Relaxed structures: NiAs on ZnS(001)

The contact is strained to fit the semiconductor's face, in one or more orientations, and the learned potential PET-MAD chose the terminations. DFT then relaxed each cell, with the semiconductor's middle held.

A periodic cell with two interfaces (As40Ni46S54Zn48), relaxed in r2SCAN:
188
Lattice="7.6198 0 0 0 11.4297 0 1.9344 4.251 37.2357" pbc="T T T"
S 3.81 1.905 0.674
S 7.62 1.905 0.674
S 3.81 5.715 0.674
S 7.62 5.715 0.674
S 3.81 9.525 0.674
S 7.62 9.525 0.674
Zn 1.905 1.905 2.021
Zn 5.715 1.905 2.021
Zn 1.905 5.715 2.021
Zn 5.715 5.715 2.021
Zn 1.905 9.525 2.021
Zn 5.715 9.525 2.021
S 1.905 3.81 3.368
S 5.715 3.81 3.368
S 1.905 7.62 3.368
S 5.715 7.62 3.368
S 1.905 11.43 3.368
S 5.715 11.43 3.368
Zn 3.81 3.81 4.715
Zn 7.62 3.81 4.715
Zn 3.81 7.62 4.715
Zn 7.62 7.62 4.715
Zn 3.81 11.43 4.715
Zn 7.62 11.43 4.715
S 3.796 1.903 6.043
S 7.612 1.907 6.057
S 3.804 5.716 6.067
S 7.616 5.712 6.075
S 3.815 9.528 6.072
S 7.629 9.526 6.071
Zn 1.903 1.91 7.402
Zn 5.694 1.894 7.388
Zn 1.903 5.7 7.428
Zn 5.707 5.698 7.426
Zn 1.913 9.543 7.435
Zn 5.723 9.55 7.425
S 5.63 3.776 8.746
S 1.901 3.793 8.777
S 1.927 7.616 8.779
S 5.728 7.626 8.758
S 1.913 11.461 8.768
S 5.719 11.457 8.768
Zn 7.556 3.695 10.023
Zn 3.845 7.622 10.133
Zn 7.638 7.69 10.095
Zn 7.624 11.559 10.124
Zn 3.765 3.69 10.221
Zn 3.812 11.533 10.15
S 7.433 5.646 11.299
S 3.799 5.693 11.439
S 3.799 9.576 11.396
S 7.615 9.613 11.4
S 3.939 1.878 11.563
S 7.763 1.961 11.567
Ni 5.66 5.49 12.719
Ni 1.893 9.596 12.705
Ni 5.699 9.619 12.703
Ni 7.812 4.071 12.841
Ni 3.848 1.901 13.807
As 3.788 6.244 13.83
As 1.936 11.721 13.778
As 5.723 11.718 13.773
Ni 7.604 1.839 13.856
As 7.653 6.106 13.97
As 5.75 3.421 14.063
As 3.788 9.137 14.149
As 7.6 9.155 14.143
As 1.979 3.341 14.168
Ni 1.831 7.638 14.21
Ni 5.677 7.666 14.216
Ni 2.083 5.46 15.253
Ni 5.771 5.528 15.349
Ni 3.825 11.275 15.271
Ni 7.65 11.254 15.279
As 3.858 1.974 16.286
As 7.662 1.958 16.291
As 1.947 7.568 16.537
As 5.731 7.6 16.549
Ni 1.916 3.444 16.598
Ni 5.796 3.44 16.553
Ni 7.647 9.14 16.592
Ni 3.832 9.158 16.613
As 1.932 10.7 16.696
As 5.734 10.72 16.694
As 3.882 4.946 16.799
As 7.685 4.986 16.758
Ni 1.957 12.782 17.826
Ni 5.724 12.805 17.843
Ni 3.836 7.1 18.013
Ni 7.676 7.092 17.993
As 5.761 3.443 19.047
As 7.655 9.241 19.015
As 3.838 9.258 19.022
As 1.942 3.428 19.065
Ni 3.868 4.964 19.206
Ni 7.645 4.96 19.195
Ni 1.925 10.781 19.209
Ni 5.757 10.778 19.191
As 1.942 6.469 19.429
As 5.758 6.501 19.411
As 3.841 12.302 19.375
As 7.652 12.321 19.373
Ni 1.94 8.661 20.447
Ni 5.74 8.675 20.456
Ni 3.846 2.945 20.557
Ni 7.664 2.953 20.572
As 1.934 10.826 21.595
As 5.748 10.838 21.583
As 3.848 5.02 21.719
As 7.651 5.021 21.723
Ni 1.931 6.611 21.838
Ni 5.758 6.607 21.824
As 3.844 8.132 21.891
As 7.653 8.145 21.882
Ni 3.846 12.362 21.903
Ni 7.652 12.359 21.903
As 1.942 13.826 22.145
As 5.747 13.845 22.132
Ni 3.836 10.245 22.993
Ni 7.645 10.248 23.001
Ni 1.945 4.482 23.188
Ni 5.742 4.491 23.2
As 1.937 6.611 24.238
As 5.747 6.619 24.231
Ni 3.841 8.126 24.215
Ni 7.655 8.124 24.206
As 1.934 9.776 24.423
As 5.742 9.782 24.419
As 3.839 12.321 24.365
As 7.65 12.329 24.362
Ni 5.744 13.892 24.645
As 3.84 4.03 24.687
As 7.653 4.036 24.677
Ni 1.935 13.895 24.652
Ni 3.841 6.115 25.707
Ni 7.653 6.118 25.706
Ni 1.932 11.666 25.763
Ni 5.744 11.668 25.765
Ni 1.935 8.109 26.005
Ni 5.751 8.113 26
S 1.935 13.608 26.948
S 5.745 13.613 26.945
S 1.935 6.205 27.187
S 5.744 6.206 27.18
S 1.936 9.974 27.227
S 5.748 9.975 27.226
Zn 3.84 13.737 28.276
Zn 7.649 13.737 28.276
Zn 3.842 10.006 28.538
Zn 7.652 10.006 28.54
Zn 3.841 6.158 28.608
Zn 7.649 6.157 28.608
S 3.84 4.176 29.771
S 7.648 4.176 29.771
S 3.841 11.934 29.817
S 7.65 11.934 29.818
S 3.84 8.087 29.868
S 7.649 8.085 29.868
Zn 1.934 4.233 31.148
Zn 5.744 4.233 31.148
Zn 1.935 8.064 31.202
Zn 5.745 8.064 31.203
Zn 1.935 11.883 31.162
Zn 5.745 11.883 31.162
S 1.934 6.156 32.521
S 5.744 6.156 32.521
S 1.934 9.966 32.521
S 5.744 9.966 32.521
S 1.934 13.776 32.521
S 5.744 13.776 32.521
Zn 3.839 6.156 33.868
Zn 7.649 6.156 33.868
Zn 3.839 9.966 33.868
Zn 7.649 9.966 33.868
Zn 3.839 13.776 33.868
Zn 7.649 13.776 33.868
S 3.839 4.251 35.215
S 7.649 4.251 35.215
S 3.839 8.061 35.215
S 7.649 8.061 35.215
S 3.839 11.871 35.215
S 7.649 11.871 35.215
Zn 1.934 4.251 36.562
Zn 5.744 4.251 36.562
Zn 1.934 8.061 36.562
Zn 5.744 8.061 36.562
Zn 1.934 11.871 36.562
Zn 5.744 11.871 36.562

A periodic cell with two interfaces (As49Ni56S72Zn64), relaxed in r2SCAN:
241
Lattice="7.6198 0 0 0 15.2396 0 1.9034 3.8013 36.644" pbc="T T T"
S 3.81 1.905 0.674
S 7.62 1.905 0.674
S 3.81 5.715 0.674
S 7.62 5.715 0.674
S 3.81 9.525 0.674
S 7.62 9.525 0.674
S 3.81 13.335 0.674
S 7.62 13.335 0.674
Zn 1.905 1.905 2.021
Zn 5.715 1.905 2.021
Zn 1.905 5.715 2.021
Zn 5.715 5.715 2.021
Zn 1.905 9.525 2.021
Zn 5.715 9.525 2.021
Zn 1.905 13.335 2.021
Zn 5.715 13.335 2.021
S 1.905 3.81 3.368
S 5.715 3.81 3.368
S 1.905 7.62 3.368
S 5.715 7.62 3.368
S 1.905 11.43 3.368
S 5.715 11.43 3.368
S 1.905 15.24 3.368
S 5.715 15.24 3.368
Zn 3.81 3.81 4.715
Zn 7.62 3.81 4.715
Zn 3.81 7.62 4.715
Zn 7.62 7.62 4.715
Zn 3.81 11.43 4.715
Zn 7.62 11.43 4.715
Zn 3.81 15.24 4.715
Zn 7.62 15.24 4.715
S 3.809 1.921 6.054
S 7.619 1.921 6.054
S 3.809 5.718 6.081
S 7.619 5.718 6.08
S 3.809 9.521 6.08
S 7.619 9.521 6.08
S 3.809 13.318 6.054
S 7.619 13.318 6.054
Zn 1.904 1.969 7.395
Zn 5.714 1.97 7.395
Zn 1.904 5.733 7.444
Zn 5.714 5.733 7.444
Zn 1.904 9.505 7.444
Zn 5.714 9.504 7.444
Zn 1.904 13.267 7.395
Zn 5.714 13.267 7.395
S 1.903 15.238 8.634
S 5.713 15.238 8.634
S 1.904 3.832 8.809
S 5.714 3.832 8.81
S 1.904 7.619 8.823
S 5.715 7.619 8.823
S 1.904 11.405 8.811
S 5.714 11.405 8.81
Zn 3.808 15.237 9.926
Zn 7.618 15.237 9.927
Zn 3.808 3.829 10.186
Zn 7.619 3.83 10.187
Zn 3.809 7.618 10.203
Zn 7.619 7.618 10.206
Zn 3.809 11.406 10.187
Zn 7.618 11.405 10.187
S 3.808 1.798 11.354
S 7.621 1.798 11.353
S 3.811 13.437 11.354
S 7.618 13.437 11.354
S 3.811 5.703 11.6
S 7.621 5.702 11.602
S 3.81 9.531 11.6
S 7.62 9.532 11.603
Ni 1.906 1.849 12.715
Ni 5.715 1.857 12.711
Ni 1.905 13.373 12.711
Ni 5.714 13.381 12.715
Ni 1.908 6.329 12.794
Ni 5.715 6.33 12.793
Ni 1.907 8.903 12.793
Ni 5.715 8.903 12.794
As 3.811 7.617 13.749
As 7.621 7.617 13.751
As 3.81 2.511 13.892
As 7.62 2.519 13.888
As 3.81 12.718 13.892
As 7.619 12.71 13.887
As 1.904 15.214 14.582
As 5.722 15.253 14.582
As 1.908 5.134 14.828
As 5.715 5.133 14.826
As 1.909 10.097 14.827
As 5.716 10.096 14.828
Ni 3.809 3.86 15.79
Ni 7.622 3.863 15.79
Ni 7.622 6.354 15.849
Ni 3.814 11.37 15.791
Ni 7.621 11.367 15.791
Ni 3.812 13.99 15.841
Ni 7.639 13.989 15.83
Ni 3.813 16.48 15.841
Ni 7.606 16.481 15.831
Ni 3.814 6.355 15.851
Ni 3.811 8.875 15.853
Ni 7.623 8.876 15.851
As 1.9 2.501 16.718
As 5.715 2.515 16.719
As 1.909 7.613 16.716
As 5.716 7.616 16.716
As 1.909 12.716 16.718
As 5.725 12.729 16.717
As 3.812 5.023 17.875
As 7.623 5.032 17.878
As 3.815 10.207 17.876
As 7.624 10.199 17.878
As 3.814 15.235 17.898
As 7.624 15.234 17.889
Ni 1.887 3.784 18.826
Ni 5.736 3.786 18.833
Ni 1.913 6.347 18.788
Ni 5.715 6.347 18.787
Ni 1.913 8.884 18.787
Ni 5.714 8.884 18.788
Ni 1.89 11.444 18.833
Ni 5.739 11.447 18.826
Ni 1.914 13.977 18.845
Ni 5.715 16.493 18.846
Ni 5.718 13.98 18.854
Ni 1.911 16.49 18.854
As 3.814 7.615 19.736
As 7.624 7.616 19.741
As 3.812 2.519 19.784
As 7.622 2.467 19.775
As 3.815 12.712 19.784
As 7.625 12.763 19.774
As 1.902 5.112 20.829
As 5.726 5.117 20.831
As 1.9 10.115 20.832
As 5.724 10.12 20.829
As 1.912 15.233 20.956
As 5.718 15.238 20.956
Ni 7.623 3.811 21.712
Ni 7.619 11.422 21.714
Ni 3.814 3.853 21.772
Ni 3.814 6.35 21.811
Ni 7.625 6.323 21.819
Ni 3.814 8.881 21.808
Ni 7.622 8.91 21.819
Ni 3.809 11.379 21.774
Ni 3.817 13.935 21.921
Ni 7.631 13.942 21.943
Ni 3.813 16.536 21.922
Ni 7.619 16.529 21.946
As 1.895 7.616 22.714
As 5.732 7.616 22.714
As 1.929 2.727 22.792
As 5.696 2.73 22.792
As 1.929 12.503 22.792
As 5.696 12.505 22.792
As 7.622 4.842 23.88
As 3.811 5.011 23.9
As 3.812 10.217 23.9
As 7.621 10.391 23.88
As 3.812 15.236 23.949
As 7.622 15.233 23.964
Ni 1.909 13.96 24.498
Ni 5.713 13.961 24.499
Ni 1.908 16.509 24.498
Ni 5.716 16.511 24.497
Ni 1.76 6.296 24.58
Ni 5.865 6.296 24.58
Ni 1.757 8.935 24.58
Ni 5.866 8.935 24.58
Ni 1.962 3.826 25.069
Ni 5.659 3.827 25.071
Ni 1.962 11.405 25.07
Ni 5.658 11.404 25.069
As 7.622 7.615 25.525
S 1.903 13.137 26.479
S 5.71 13.137 26.479
S 1.905 17.332 26.478
S 5.713 17.332 26.478
S 1.921 5.446 26.612
S 5.698 5.448 26.612
S 1.92 9.783 26.612
S 5.698 9.782 26.612
Zn 3.806 13.279 27.817
Zn 7.616 13.275 27.811
Zn 3.809 17.186 27.816
Zn 7.619 17.191 27.81
Zn 7.619 5.644 27.923
Zn 3.809 5.667 27.915
Zn 3.809 9.558 27.913
Zn 7.619 9.583 27.923
S 3.808 15.233 29.137
S 7.618 15.233 29.129
S 3.809 7.613 29.2
S 7.619 7.613 29.22
S 3.809 3.778 29.276
S 7.619 3.767 29.287
S 3.808 11.446 29.276
S 7.618 11.459 29.288
Zn 1.9 15.231 30.532
Zn 5.715 15.231 30.532
Zn 1.907 3.795 30.603
Zn 5.712 3.795 30.603
Zn 1.902 7.611 30.578
Zn 5.716 7.611 30.578
Zn 1.906 11.428 30.603
Zn 5.711 11.428 30.603
S 1.903 5.706 31.929
S 5.713 5.706 31.929
S 1.903 9.516 31.929
S 5.713 9.516 31.929
S 1.903 13.326 31.929
S 5.713 13.326 31.929
S 1.903 17.136 31.929
S 5.713 17.136 31.929
Zn 3.808 5.706 33.276
Zn 7.618 5.706 33.276
Zn 3.808 9.516 33.276
Zn 7.618 9.516 33.276
Zn 3.808 13.326 33.276
Zn 7.618 13.326 33.276
Zn 3.808 17.136 33.276
Zn 7.618 17.136 33.276
S 3.808 3.801 34.623
S 7.618 3.801 34.623
S 3.808 7.611 34.623
S 7.618 7.611 34.623
S 3.808 11.421 34.623
S 7.618 11.421 34.623
S 3.808 15.231 34.623
S 7.618 15.231 34.623
Zn 1.903 3.801 35.97
Zn 5.713 3.801 35.97
Zn 1.903 7.611 35.97
Zn 5.713 7.611 35.97
Zn 1.903 11.421 35.97
Zn 5.713 11.421 35.97
Zn 1.903 15.231 35.97
Zn 5.713 15.231 35.97

A periodic cell with two interfaces (As40Ni48S54Zn48), relaxed in r2SCAN:
190
Lattice="3.8099 7.6198 0 -7.6198 7.6198 0 -0.917 2.7187 37.3104" pbc="T T T"
S 0 1.905 0.674
S -3.81 5.715 0.674
S 0 5.715 0.674
S -3.81 9.525 0.674
S 0 9.525 0.674
S -3.81 13.335 0.674
Zn -1.905 5.715 2.021
Zn 1.905 5.715 2.021
Zn -5.715 9.525 2.021
Zn -1.905 9.525 2.021
Zn 1.905 9.525 2.021
Zn -1.905 13.335 2.021
S -1.905 3.81 3.368
S -5.715 7.62 3.368
S -1.905 7.62 3.368
S 1.905 7.62 3.368
S -5.715 11.43 3.368
S -1.905 11.43 3.368
Zn 0 3.81 4.715
Zn -3.81 7.62 4.715
Zn 0 7.62 4.715
Zn -3.81 11.43 4.715
Zn 0 11.43 4.715
Zn -3.81 15.24 4.715
S 0.011 9.524 6.049
S -0.006 1.899 6.059
S -3.819 5.72 6.061
S 0.021 5.717 6.06
S -3.825 9.528 6.056
S -3.815 13.34 6.076
Zn -1.896 5.712 7.385
Zn -5.729 9.532 7.418
Zn -1.904 9.548 7.375
Zn 1.904 9.494 7.422
Zn -1.909 13.37 7.433
Zn 1.908 5.725 7.455
S -1.92 3.806 8.719
S -1.864 7.638 8.696
S -1.932 11.436 8.734
S 1.938 7.627 8.823
S -5.68 7.654 8.8
S -5.765 11.419 8.778
Zn -0.058 3.795 10.133
Zn -3.716 7.678 10.092
Zn -0.017 7.66 10.118
Zn -0.023 11.411 10.051
Zn -3.833 11.457 10.106
Zn -3.736 15.247 10.206
S -3.753 5.72 11.359
S -0.29 5.738 11.437
S 0.031 9.566 11.431
S -4.012 13.32 11.389
S -3.656 9.558 11.468
S -0.065 1.953 11.577
Ni -2.052 5.411 12.701
Ni -1.815 9.634 12.827
Ni 1.876 9.58 12.905
Ni -5.122 8.795 12.982
Ni -6.497 10.756 13.081
Ni -4.386 6.287 13.339
Ni -3.034 12.742 13.259
Ni 0.321 5.552 13.512
As -6.389 7.2 14.014
As -3.113 8.149 14.033
As -5.207 12.441 14.019
As -0.947 3.708 14.056
As 0.011 9.587 14.223
As 2.662 8.219 14.826
As -2.493 11.11 14.769
As -3.26 5.165 14.966
As -0.424 7.095 14.959
As -5.691 9.854 15.056
Ni -1.788 13.289 15.656
Ni 1.625 6.257 15.852
Ni -3.605 9.389 16.031
Ni -0.294 2.491 16.058
Ni -2.424 7.146 16.137
Ni -0.491 10.98 16.08
Ni -1.183 4.883 16.194
Ni -4.635 11.695 16.247
Ni -6.617 7.979 16.303
Ni 0.692 8.661 16.397
As -4.53 7.355 17.127
As -3.785 13.66 17.104
As 0.842 4.411 17.242
As -1.506 9.132 17.281
As 1.57 10.623 17.277
As -1.096 12.1 18.105
As -1.812 6.051 18.187
As 1.273 7.302 18.16
As -7.286 9.159 18.222
As -4.059 10.418 18.151
Ni -3.225 12.442 19.081
Ni -5.109 8.609 19.17
Ni -2.773 4.103 19.288
Ni -3.942 6.348 19.254
Ni -0.791 7.928 19.263
Ni 2.07 9.377 19.342
Ni -6.216 10.924 19.321
Ni -4.312 14.735 19.263
Ni 0.228 5.568 19.394
Ni -1.995 10.207 19.393
As -2.963 8.231 20.32
As -2.258 14.399 20.298
As -5.179 12.722 20.395
As -0.755 3.738 20.486
As 0.075 9.786 20.498
As -3.292 5.176 21.324
As -5.617 9.761 21.331
As -2.643 11.442 21.273
As -0.376 6.771 21.395
As 2.639 8.255 21.361
Ni -1.638 13.271 22.245
Ni 1.733 6.265 22.31
Ni -3.479 9.446 22.307
Ni -0.147 2.533 22.409
Ni -2.445 7.118 22.4
Ni -6.639 7.905 22.362
Ni -0.316 10.984 22.541
Ni -4.604 11.684 22.639
Ni 0.607 8.512 22.798
Ni -1.525 4.699 22.866
As -4.53 7.484 23.428
As -6.81 12.033 23.492
As -1.493 9.256 23.573
As -3.836 13.762 23.557
As 1.717 10.264 23.91
As -1.241 12.29 24.334
As 1.201 7.004 24.584
As -7.145 9.127 24.602
As -3.871 10.326 24.565
As -2.27 6.305 24.667
Ni -0.767 7.904 25.215
Ni -3.014 4.237 25.273
Ni -0.336 5.198 25.288
Ni -5.058 8.563 25.325
Ni -3.293 12.359 25.308
Ni -5.898 11.09 25.402
Ni -4.348 14.724 25.652
Ni -1.396 10.427 25.79
Ni -0.843 2.861 25.996
Ni -4.443 6.262 25.957
S -4.742 12.587 26.996
S -0.954 8.707 27.211
S -0.801 12.086 27.229
S -4.733 16.23 27.224
S -0.852 4.585 27.323
S -4.718 7.994 27.348
Zn -2.906 12.238 28.446
Zn 0.962 8.506 28.511
Zn -6.663 8.389 28.578
Zn -2.8 8.415 28.554
Zn -6.538 12.262 28.569
Zn -2.767 4.608 28.662
S -2.8 6.533 29.943
S 0.996 6.574 29.868
S -6.563 10.335 29.882
S -2.833 10.358 29.856
S -2.848 14.092 29.901
S 1.019 10.327 29.969
Zn -4.741 6.525 31.245
Zn -0.934 10.344 31.244
Zn -0.857 2.719 31.254
Zn -0.886 6.527 31.258
Zn -4.693 10.338 31.261
Zn -4.74 14.149 31.252
S -0.917 4.624 32.596
S -4.727 8.434 32.596
S -0.917 8.434 32.596
S -4.727 12.243 32.596
S -0.917 12.243 32.596
S -4.727 16.053 32.596
Zn -2.822 4.624 33.943
Zn -6.632 8.434 33.943
Zn -2.822 8.434 33.943
Zn 0.988 8.434 33.943
Zn -6.632 12.243 33.943
Zn -2.822 12.243 33.943
S -2.822 6.529 35.29
S 0.988 6.529 35.29
S -6.632 10.338 35.29
S -2.822 10.338 35.29
S 0.988 10.338 35.29
S -2.822 14.148 35.29
Zn -0.917 2.719 36.637
Zn -4.727 6.529 36.637
Zn -0.917 6.529 36.637
Zn -4.727 10.338 36.637
Zn -0.917 10.338 36.637
Zn -4.727 14.148 36.637
